Relaxed crystal structures

Y2Bi2O7 (P21), relaxed in r2SCAN:
{"group": "P2_1", "cell": {"a": 8.407, "b": 5.556, "c": 13.847, "beta": 98.23}, "sites": [["Y", "2a", 0.1226, 0, 0.0432], ["Y", "2a", 0.2721, 0.4428, 0.8702], ["Y", "2a", 0.3116, 0.8717, 0.6494], ["Y", "2a", 0.3209, 0.4459, 0.4519], ["Bi", "2a", 0.0061, 0.931, 0.7918], ["Bi", "2a", 0.0081, 0.4243, 0.5993], ["Bi", "2a", 0.3529, 0.9379, 0.2923], ["Bi", "2a", 0.4294, 0.4512, 0.154], ["O", "2a", 0.0499, 0.2257, 0.9053], ["O", "2a", 0.1023, 0.7177, 0.9246], ["O", "2a", 0.1195, 0.7049, 0.522], ["O", "2a", 0.141, 0.6971, 0.33], ["O", "2a", 0.1439, 0.5886, 0.7219], ["O", "2a", 0.1635, 0.1692, 0.3759], ["O", "2a", 0.2127, 0.2267, 0.5837], ["O", "2a", 0.2118, 0.2551, 0.1756], ["O", "2a", 0.3096, 0.7795, 0.1411], ["O", "2a", 0.3329, 0.0815, 0.8129], ["O", "2a", 0.3792, 0.3149, 0.0172], ["O", "2a", 0.4404, 0.5465, 0.3123], ["O", "2a", 0.4527, 0.6426, 0.7853], ["O", "2a", 0.4648, 0.7017, 0.5518]]}

Ca2Nb2O7 (Pna21), relaxed in r2SCAN:
{"group": "Pna2_1", "cell": {"a": 10.388, "b": 7.497, "c": 7.346}, "sites": [["Ca", "4a", 0.7403, 0.7323, 0.015], ["Ca", "4a", -0.0087, 0.4749, 0.2531], ["Nb", "4a", 0.0002, 0.9818, 0.2571], ["Nb", "4a", 0.7374, 0.2366, 0.0259], ["O", "4a", 0.0208, 0.9161, 0.0081], ["O", "4a", 0.1438, 0.4981, 0.0131], ["O", "4a", 0.8323, 0.4603, 0.0055], ["O", "4a", 0.1189, 0.2041, 0.2215], ["O", "4a", 0.8596, 0.1643, 0.2085], ["O", "4a", 0.1208, 0.2066, 0.7987], ["O", "4a", 0.8519, 0.1496, 0.8178]]}

Na2W2O7 (Ima2), relaxed in r2SCAN:
{"group": "Ima2", "cell": {"a": 10.329, "b": 7.471, "c": 7.314}, "sites": [["Na", "4a", 0, 0, 0], ["Na", "4b", 0.25, 0.2252, 0.2492], ["W", "4a", 0, 0, 0.474], ["W", "4b", 0.25, 0.7208, 0.268], ["O", "4b", 0.25, 0.6684, 0.5101], ["O", "8c", 0.0789, 0.2153, 0.519], ["O", "8c", 0.1192, 0.5786, 0.1975], ["O", "8c", 0.1229, 0.5761, 0.8077]]}

Ca2V2O7 (Ima2), relaxed in r2SCAN:
{"group": "Ima2", "cell": {"a": 9.979, "b": 7.234, "c": 7.083}, "sites": [["Ca", "4a", 0, 0, 0], ["Ca", "4b", 0.25, 0.2179, 0.2628], ["V", "4a", 0, 0, 0.4681], ["V", "4b", 0.25, 0.7061, 0.2732], ["O", "4b", 0.25, 0.6617, 0.5117], ["O", "8c", 0.0904, 0.219, 0.5112], ["O", "8c", 0.1176, 0.5727, 0.2093], ["O", "8c", 0.1185, 0.5709, 0.8059]]}

Ca2Nb2O7 (Cc), relaxed in r2SCAN:
{"group": "Cc", "cell": {"a": 10.441, "b": 10.441, "c": 7.384, "beta": 134.95}, "sites": [["Ca", "4a", 0, 0.0008, 0], ["Ca", "4a", 0.2433, 0.2543, 0.4967], ["Nb", "4a", 0.2543, 0.2627, 0.004], ["Nb", "4a", 0.483, 0.0029, 0.4923], ["O", "4a", 0.0002, 0.182, 0.7508], ["O", "4a", 0.1899, 0.3759, 0.134], ["O", "4a", 0.1902, 0.3763, 0.7471], ["O", "4a", 0.3041, 0.126, 0.2465], ["O", "4a", 0.3042, 0.1257, 0.8632], ["O", "4a", 0.4974, 0.0677, 0.7497], ["O", "4a", 0.4977, 0.3749, 0.7485]]}

Ca2Nb2O7 (Cc), relaxed in r2SCANh:
{"group": "Cc", "cell": {"a": 10.417, "b": 10.417, "c": 7.367, "beta": 134.95}, "sites": [["Ca", "4a", 0, 0.0008, 0], ["Ca", "4a", 0.2434, 0.2543, 0.4966], ["Nb", "4a", 0.2546, 0.2627, 0.0042], ["Nb", "4a", 0.4831, 0.0028, 0.4921], ["O", "4a", 0.0001, 0.1822, 0.7506], ["O", "4a", 0.1897, 0.3758, 0.1334], ["O", "4a", 0.19, 0.3762, 0.7472], ["O", "4a", 0.3044, 0.1259, 0.2467], ["O", "4a", 0.3046, 0.1256, 0.8637], ["O", "4a", 0.4975, 0.0674, 0.7496], ["O", "4a", 0.4977, 0.375, 0.7484]]}

Na2W2O7 (Pnma), relaxed in r2SCAN:
{"group": "Pmcn", "cell": {"a": 3.797, "b": 26.794, "c": 5.474}, "sites": [["Na", "4c", 0.75, 0.0332, 0.2574], ["Na", "4c", 0.75, 0.1991, 0.7243], ["W", "4c", 0.25, 0.0905, 0.741], ["W", "4c", 0.25, 0.1952, 0.2198], ["O", "4c", 0.75, 0.2026, 0.1977], ["O", "4c", 0.75, 0.1032, 0.7255], ["O", "4c", 0.25, 0.2427, 0.4753], ["O", "4c", 0.25, 0.1437, 0.4229], ["O", "4c", 0.25, 0.1587, 0.9248], ["O", "4c", 0.25, 0.0439, 0.5142], ["O", "4c", 0.25, 0.052, 0.9991]]}
